Relaxed surfaces of NiPd5 (P4/nmm)

Miller indices refer to the conventional cell with roughly a = 2.7 Å, c = 22.8 Å. A slab's termination, or an adsorbate's site, needn't be the most stable one. Unless it was free, the lattice is the bulk crystal's, which may come from another functional.

A (106) slab (10 Ni and 50 Pd atoms, net moment 28.3 μB), relaxed in r2SCAN:
60
Lattice="2.7498 0 0 0 28.0098 0 0 0 23.6607" pbc="T T F"
Pd 2.062 0.701 7.286
Pd 0.687 3.143 7.299
Pd 2.062 5.55 7.301
Pd 0.687 7.945 7.313
Pd 2.062 10.341 7.329
Pd 0.687 12.74 7.344
Pd 2.062 15.141 7.354
Pd 0.687 17.541 7.391
Pd 2.062 19.944 7.5
Ni 0.687 26.494 7.475
Pd 0.687 22.364 7.625
Ni 2.062 24.517 7.704
Pd 0.687 1.555 9.543
Pd 2.062 27.143 9.53
Pd 2.062 3.955 9.556
Pd 0.687 6.346 9.569
Pd 2.062 8.739 9.582
Pd 0.687 11.138 9.596
Pd 2.062 13.535 9.609
Pd 0.687 15.929 9.618
Ni 0.687 24.912 9.602
Pd 2.062 18.333 9.683
Pd 0.687 20.748 9.815
Ni 2.062 22.924 9.78
Ni 0.687 23.318 11.721
Pd 2.062 25.529 11.69
Pd 2.062 2.348 11.798
Pd 0.687 4.741 11.81
Pd 2.062 7.137 11.824
Pd 0.687 9.535 11.836
Pd 0.687 27.964 11.788
Pd 2.062 11.932 11.85
Pd 0.687 14.324 11.862
Pd 2.062 16.718 11.873
Ni 2.062 21.364 11.94
Pd 0.687 19.152 11.97
Pd 2.062 23.934 13.846
Ni 0.687 21.758 13.881
Pd 2.062 0.743 14.043
Pd 0.687 26.349 13.978
Pd 0.687 3.137 14.052
Pd 2.062 5.535 14.065
Pd 0.687 7.933 14.079
Pd 2.062 10.326 14.092
Pd 0.687 12.717 14.104
Pd 2.062 15.117 14.118
Pd 0.687 17.539 14.13
Ni 2.062 19.77 14.059
Ni 0.687 20.165 15.957
Pd 2.062 22.318 16.035
Ni 2.062 18.188 16.186
Pd 0.687 24.738 16.161
Pd 0.687 1.531 16.306
Pd 2.062 3.932 16.317
Pd 0.687 6.331 16.332
Pd 2.062 8.727 16.347
Pd 2.062 27.141 16.27
Pd 0.687 11.122 16.36
Pd 2.062 13.529 16.362
Pd 0.687 15.971 16.375

A (001) slab (2 Ni and 10 Pd atoms, net moment 5.2 μB), relaxed in r2SCAN:
12
Lattice="2.7498 0 0 0 2.7498 0 0 0 34.9391" pbc="T T F"
Pd 2.062 2.062 7.185
Pd 0.687 0.687 9.123
Pd 2.062 2.062 11.08
Pd 0.687 0.687 13.056
Pd 2.062 2.062 15.059
Ni 0.687 0.687 16.773
Ni 2.062 2.062 18.166
Pd 0.687 0.687 19.88
Pd 2.062 2.062 21.883
Pd 0.687 0.687 23.859
Pd 2.062 2.062 25.817
Pd 0.687 0.687 27.754

A (103) slab (8 Ni and 40 Pd atoms, net moment 22.8 μB), relaxed in r2SCAN:
48
Lattice="2.7498 0 0 0 24.0915 0 0 0 24.1129" pbc="T T F"
Pd 2.062 13.454 7.231
Pd 2.062 5.12 7.324
Ni 2.062 21.929 7.767
Pd 0.687 2.826 7.893
Pd 0.687 11.195 7.851
Pd 0.687 19.789 7.974
Pd 2.062 0.509 8.441
Pd 2.062 17.402 8.397
Pd 2.062 8.948 8.467
Pd 0.687 15.065 8.921
Pd 0.687 6.686 9.076
Ni 0.687 22.727 9.481
Pd 2.062 4.351 9.838
Pd 2.062 12.705 9.769
Ni 2.062 20.797 9.966
Pd 0.687 10.351 10.441
Pd 0.687 18.665 10.45
Pd 0.687 2.03 10.464
Pd 2.062 16.295 10.954
Pd 2.062 8.031 11.078
Pd 2.062 23.892 11.204
Pd 0.687 14.062 11.693
Pd 0.687 5.741 11.763
Ni 0.687 21.743 11.785
Pd 2.062 11.76 12.35
Ni 2.062 19.849 12.328
Pd 2.062 3.439 12.42
Pd 0.687 17.7 12.909
Pd 0.687 9.469 13.035
Pd 0.687 1.205 13.159
Pd 2.062 15.471 13.649
Pd 2.062 7.15 13.672
Pd 2.062 22.927 13.663
Ni 0.687 20.796 14.147
Pd 0.687 4.796 14.344
Pd 0.687 13.15 14.275
Ni 2.062 18.866 14.632
Pd 2.062 10.814 15.037
Pd 2.062 2.436 15.192
Pd 0.687 8.553 15.646
Pd 0.687 0.098 15.716
Pd 0.687 16.991 15.672
Pd 2.062 21.803 16.139
Pd 2.062 14.675 16.22
Pd 2.062 6.306 16.262
Ni 0.687 19.663 16.346
Pd 0.687 12.381 16.789
Pd 0.687 4.047 16.882

A (102) slab (8 Ni and 40 Pd atoms, net moment 22.8 μB), relaxed in r2SCAN:
48
Lattice="2.7498 0 0 0 23.2937 0 0 0 24.9066" pbc="T T F"
Pd 2.062 13.323 7.245
Pd 0.687 19.546 7.401
Pd 2.062 5.06 8.028
Pd 0.687 11.12 8.036
Pd 2.062 17.223 8.041
Ni 0.687 22.254 8.267
Pd 0.687 2.83 8.796
Pd 2.062 8.942 8.84
Pd 0.687 15.017 8.848
Ni 2.062 20.613 9.217
Pd 2.062 0.6 9.602
Pd 0.687 6.753 9.649
Pd 2.062 12.755 9.838
Pd 0.687 18.643 9.982
Pd 2.062 4.494 10.601
Pd 0.687 10.491 10.701
Ni 0.687 21.902 10.688
Pd 2.062 16.422 10.768
Pd 0.687 2.23 11.44
Pd 2.062 8.257 11.532
Pd 0.687 14.258 11.659
Ni 2.062 20.114 11.665
Pd 2.062 0.015 12.337
Pd 0.687 6.054 12.404
Pd 2.062 12.046 12.502
Pd 0.687 18.086 12.57
Pd 2.062 3.842 13.247
Ni 0.687 21.28 13.241
Pd 0.687 9.843 13.375
Pd 2.062 15.87 13.466
Pd 0.687 1.678 14.138
Pd 2.062 7.609 14.205
Ni 2.062 19.492 14.219
Pd 0.687 13.606 14.305
Pd 2.062 22.751 14.924
Pd 0.687 5.345 15.069
Pd 2.062 11.347 15.258
Pd 0.687 17.5 15.305
Ni 0.687 20.781 15.689
Pd 2.062 3.083 16.058
Pd 0.687 9.158 16.066
Pd 2.062 15.27 16.111
Ni 2.062 19.14 16.639
Pd 0.687 0.877 16.865
Pd 2.062 6.98 16.87
Pd 0.687 13.04 16.879
Pd 2.062 21.848 17.505
Pd 0.687 4.777 17.662
